Relaxed crystal structures

RbY2F7 (Cmmm), relaxed in r2SCAN:
{"group": "Cmmm", "cell": {"a": 6.998, "b": 11.313, "c": 4.353}, "sites": [["Rb", "2a", 0, 0, 0], ["Y", "4j", 0, 0.3065, 0.5], ["F", "2c", 0.5, 0, 0.5], ["F", "4i", 0, 0.2919, 0], ["F", "8q", 0.1892, 0.1448, 0.5]]}

Rb2SiF6 (P-3m1), relaxed in r2SCAN:
{"group": "P-3m1", "cell": {"a": 5.727, "c": 4.73}, "sites": [["Rb", "2d", "1/3", "2/3", 0.6952], ["Si", "1a", 0, 0, 0], ["F", "6i", 0.1411, 0.8589, 0.2042]]}

RbMgF3 (P63/mmc), relaxed in r2SCAN:
{"group": "P6_3/mmc", "cell": {"a": 5.954, "c": 5.171}, "sites": [["Rb", "2d", "1/3", "2/3", 0.75], ["Mg", "2a", 0, 0, 0], ["F", "6h", 0.1455, 0.291, 0.25]]}

RbBe2F5 (P4132), relaxed in r2SCAN:
{"group": "P4_132", "cell": {"a": 7.699}, "sites": [["Rb", "4a", 0.375, 0.375, 0.375], ["Be", "8c", 0.113, 0.113, 0.113], ["F", "8c", 0.0019, 0.0019, 0.0019], ["F", "12d", 0.125, 0.0586, 0.3086]]}

RbBF4 (P42/nmc), relaxed in r2SCAN:
{"group": "P4_2/nmc", "origin": 1, "cell": {"a": 5.154, "c": 7.096}, "sites": [["B", "2a", 0, 0, 0], ["Rb", "2b", 0, 0, 0.5], ["F", "8g", 0, 0.2221, 0.114]]}

RbBF4 (F-43m), relaxed in r2SCAN:
{"group": "F-43m", "cell": {"a": 7.351}, "sites": [["B", "4a", 0, 0, 0], ["Rb", "4b", 0.5, 0.5, 0.5], ["F", "16e", 0.11, 0.11, 0.11]]}

RbBF4 (P-43m), relaxed in r2SCAN:
{"group": "P-43m", "cell": {"a": 7.263}, "sites": [["B", "1a", 0, 0, 0], ["B", "3c", 0, 0.5, 0.5], ["Rb", "1b", 0.5, 0.5, 0.5], ["Rb", "3d", 0.5, 0, 0], ["F", "4e", 0.8884, 0.8884, 0.8884], ["F", "12i", 0.6114, 0.6114, 0.1111]]}

RbSiF5 (Pnma), relaxed in r2SCAN:
{"group": "Pnma", "cell": {"a": 10.52, "b": 5.148, "c": 7.497}, "sites": [["Rb", "4c", 0.3196, 0.75, 0.1367], ["Si", "4c", 0.0503, 0.25, 0.1594], ["F", "4a", 0, 0, 0], ["F", "8d", 0.093, 0.016, 0.2959], ["F", "4c", 0.9007, 0.25, 0.2243], ["F", "4c", 0.1851, 0.25, 0.0472]]}
